Relaxed structures from a DFT study of HN(CH3)2 adsorbed on Ru(10-11)

They can include metastable forms and reference structures, such as a clean host or a free molecule. Learned potentials proposed many of the starting structures, and made any amorphous part.

A slab (C2H7NRu56), relaxed in rev-vdW-DF2 with the first 28 atoms held:
66
Lattice="9.7555 0 0 -4.8777 9.4871 0 0 0 22.5" pbc="T T F"
Ru 3.493 0 6
Ru 8.371 1.355 6
Ru 3.493 2.711 6
Ru -1.385 4.066 6
Ru 3.493 5.421 6
Ru -1.385 6.777 6
Ru 3.493 8.132 6
Ru 0.866 0 6.343
Ru 5.743 1.355 6.343
Ru 0.866 2.711 6.343
Ru 5.744 4.066 6.343
Ru 0.866 5.421 6.343
Ru 5.744 6.777 6.343
Ru 0.866 8.132 6.343
Ru 7.241 0 8.058
Ru 2.363 1.355 8.058
Ru 7.241 2.711 8.058
Ru 2.363 4.066 8.058
Ru -2.515 5.421 8.058
Ru 2.363 6.777 8.058
Ru -2.515 8.132 8.058
Ru 4.614 0 8.401
Ru -0.264 1.355 8.401
Ru 4.614 2.711 8.401
Ru -0.264 4.066 8.401
Ru 4.614 5.421 8.401
Ru -0.264 6.777 8.401
Ru 4.614 8.132 8.401
Ru 1.224 0.009 10.151
Ru 6.103 1.367 10.15
Ru 1.229 2.721 10.153
Ru 6.103 4.075 10.158
Ru 1.229 5.428 10.151
Ru 6.103 6.782 10.15
Ru 1.223 8.14 10.152
Ru 8.356 0.007 10.487
Ru 3.477 1.358 10.485
Ru 8.348 2.723 10.498
Ru 3.491 4.072 10.485
Ru -1.407 5.42 10.497
Ru 3.477 6.787 10.485
Ru -1.401 8.136 10.486
Ru 5.006 0.002 12.148
Ru 0.14 1.364 12.145
Ru 5.01 2.717 12.142
Ru 0.148 4.072 12.146
Ru 5.01 5.43 12.143
Ru 0.141 6.78 12.144
Ru 5.007 8.143 12.15
Ru 2.345 0.008 12.429
Ru 7.219 1.342 12.421
Ru 2.352 2.718 12.433
Ru 2.35 5.428 12.431
Ru -2.537 6.803 12.421
Ru 2.346 8.138 12.431
Ru 7.269 4.072 12.516
N 7.178 4.071 14.724
H 6.156 4.099 14.837
H 7.158 1.965 14.944
H -2.482 6.174 14.953
H -0.999 2.741 15.166
H -0.929 5.314 15.169
C 7.682 2.839 15.368
C -2.007 5.272 15.373
H 7.507 2.867 16.458
H -2.182 5.247 16.464

A slab (C2H7NRu56), relaxed in rev-vdW-DF2 with the first 28 atoms held:
66
Lattice="9.7555 0 0 -4.8777 9.4871 0 0 0 22.5" pbc="T T F"
Ru 3.493 0 6
Ru 8.371 1.355 6
Ru 3.493 2.711 6
Ru -1.385 4.066 6
Ru 3.493 5.421 6
Ru -1.385 6.777 6
Ru 3.493 8.132 6
Ru 0.866 0 6.343
Ru 5.743 1.355 6.343
Ru 0.866 2.711 6.343
Ru 5.744 4.066 6.343
Ru 0.866 5.421 6.343
Ru 5.744 6.777 6.343
Ru 0.866 8.132 6.343
Ru 7.241 0 8.058
Ru 2.363 1.355 8.058
Ru 7.241 2.711 8.058
Ru 2.363 4.066 8.058
Ru -2.515 5.421 8.058
Ru 2.363 6.777 8.058
Ru -2.515 8.132 8.058
Ru 4.614 0 8.401
Ru -0.264 1.355 8.401
Ru 4.614 2.711 8.401
Ru -0.264 4.066 8.401
Ru 4.614 5.421 8.401
Ru -0.264 6.777 8.401
Ru 4.614 8.132 8.401
Ru 6.101 6.789 10.148
Ru 1.226 0.01 10.155
Ru 6.106 1.362 10.15
Ru 1.225 2.716 10.152
Ru 6.102 4.074 10.151
Ru 1.225 5.432 10.151
Ru 1.228 8.141 10.154
Ru 8.369 0.006 10.487
Ru 3.47 1.355 10.497
Ru -1.399 2.719 10.485
Ru 3.476 4.071 10.485
Ru -1.399 5.429 10.486
Ru 3.477 6.78 10.485
Ru -1.408 8.143 10.5
Ru 5.027 0.005 12.142
Ru 0.135 1.367 12.145
Ru 5.019 2.715 12.143
Ru 0.129 4.077 12.149
Ru 5.008 5.423 12.147
Ru 5.018 8.133 12.143
Ru 0.135 6.788 12.151
Ru 7.228 1.363 12.428
Ru 2.341 2.74 12.421
Ru 7.223 4.072 12.43
Ru 2.343 5.431 12.43
Ru -2.535 6.756 12.421
Ru 2.351 8.137 12.431
Ru 2.385 0.013 12.519
N -2.426 9.459 14.733
H 4.246 1.08 14.93
H -1.905 8.582 14.861
H -4.267 8.444 14.984
H 2.745 2.024 15.141
H 0.535 0.728 15.184
C 3.235 1.061 15.358
C -3.743 9.319 15.394
H 3.286 0.923 16.453
H -3.618 9.205 16.485

A slab (C2H7NRu56), relaxed in rev-vdW-DF2 with the first 28 atoms held:
66
Lattice="9.7555 0 0 -4.8777 9.4871 0 0 0 22.5" pbc="T T F"
Ru 3.493 0 6
Ru 8.371 1.355 6
Ru 3.493 2.711 6
Ru -1.385 4.066 6
Ru 3.493 5.421 6
Ru -1.385 6.777 6
Ru 3.493 8.132 6
Ru 0.866 0 6.343
Ru 5.743 1.355 6.343
Ru 0.866 2.711 6.343
Ru 5.744 4.066 6.343
Ru 0.866 5.421 6.343
Ru 5.744 6.777 6.343
Ru 0.866 8.132 6.343
Ru 7.241 0 8.058
Ru 2.363 1.355 8.058
Ru 7.241 2.711 8.058
Ru 2.363 4.066 8.058
Ru -2.515 5.421 8.058
Ru 2.363 6.777 8.058
Ru -2.515 8.132 8.058
Ru 4.614 0 8.401
Ru -0.264 1.355 8.401
Ru 4.614 2.711 8.401
Ru -0.264 4.066 8.401
Ru 4.614 5.421 8.401
Ru -0.264 6.777 8.401
Ru 4.614 8.132 8.401
Ru 1.226 0.009 10.15
Ru 6.108 1.364 10.151
Ru 1.224 2.716 10.151
Ru 6.102 4.074 10.151
Ru 1.225 5.43 10.15
Ru 6.102 6.788 10.151
Ru 1.231 8.141 10.153
Ru 8.37 0.006 10.486
Ru 3.471 1.353 10.498
Ru -1.399 2.721 10.485
Ru 3.476 4.068 10.487
Ru -1.401 5.43 10.488
Ru 3.479 6.779 10.485
Ru -1.407 8.146 10.498
Ru 5.034 0.007 12.137
Ru 0.138 1.362 12.142
Ru 5.02 2.712 12.148
Ru 0.13 4.076 12.149
Ru 5.007 5.425 12.147
Ru 0.141 6.788 12.149
Ru 5.015 8.14 12.142
Ru 7.231 1.364 12.432
Ru 2.346 2.741 12.424
Ru 7.223 4.072 12.43
Ru 2.344 5.43 12.429
Ru -2.531 6.761 12.424
Ru 2.354 8.137 12.433
Ru 2.383 0.007 12.514
N 2.636 0.002 14.719
H 3.665 0.008 14.745
H -2.237 7.385 14.942
H 2.619 2.105 14.956
H 1.063 1.289 15.294
H -3.801 8.184 15.287
C 2.152 1.215 15.411
C -2.712 8.268 15.403
H 2.411 1.182 16.485
H -2.453 8.295 16.477

A slab (C2H7NRu56), relaxed in rev-vdW-DF2 with the first 28 atoms held:
66
Lattice="9.7555 0 0 -4.8777 9.4871 0 0 0 22.5" pbc="T T F"
Ru 3.493 0 6
Ru 8.371 1.355 6
Ru 3.493 2.711 6
Ru -1.385 4.066 6
Ru 3.493 5.421 6
Ru -1.385 6.777 6
Ru 3.493 8.132 6
Ru 0.866 0 6.343
Ru 5.743 1.355 6.343
Ru 0.866 2.711 6.343
Ru 5.744 4.066 6.343
Ru 0.866 5.421 6.343
Ru 5.744 6.777 6.343
Ru 0.866 8.132 6.343
Ru 7.241 0 8.058
Ru 2.363 1.355 8.058
Ru 7.241 2.711 8.058
Ru 2.363 4.066 8.058
Ru -2.515 5.421 8.058
Ru 2.363 6.777 8.058
Ru -2.515 8.132 8.058
Ru 4.614 0 8.401
Ru -0.264 1.355 8.401
Ru 4.614 2.711 8.401
Ru -0.264 4.066 8.401
Ru 4.614 5.421 8.401
Ru -0.264 6.777 8.401
Ru 4.614 8.132 8.401
Ru 1.226 0.009 10.15
Ru 6.108 1.364 10.151
Ru 1.224 2.716 10.151
Ru 6.102 4.074 10.151
Ru 1.224 5.43 10.15
Ru 6.102 6.788 10.151
Ru 1.231 8.141 10.153
Ru 8.37 0.006 10.487
Ru 3.471 1.353 10.498
Ru -1.399 2.721 10.485
Ru 3.476 4.068 10.487
Ru -1.401 5.43 10.488
Ru 3.478 6.779 10.485
Ru -1.407 8.146 10.498
Ru 5.034 0.007 12.137
Ru 0.138 1.362 12.142
Ru 5.02 2.711 12.148
Ru 0.131 4.076 12.149
Ru 5.007 5.425 12.147
Ru 0.141 6.788 12.149
Ru 5.015 8.139 12.142
Ru 7.231 1.364 12.432
Ru 2.346 2.741 12.424
Ru 7.223 4.072 12.43
Ru 2.344 5.43 12.429
Ru -2.531 6.761 12.424
Ru 2.354 8.137 12.433
Ru 2.383 0.006 12.514
N 2.636 0 14.719
H 3.665 0.009 14.745
H -2.232 7.383 14.941
H 2.612 2.103 14.958
H 1.059 1.282 15.296
H -3.798 8.177 15.288
C 2.148 1.211 15.413
C -2.709 8.264 15.403
H 2.407 1.178 16.486
H -2.448 8.291 16.477
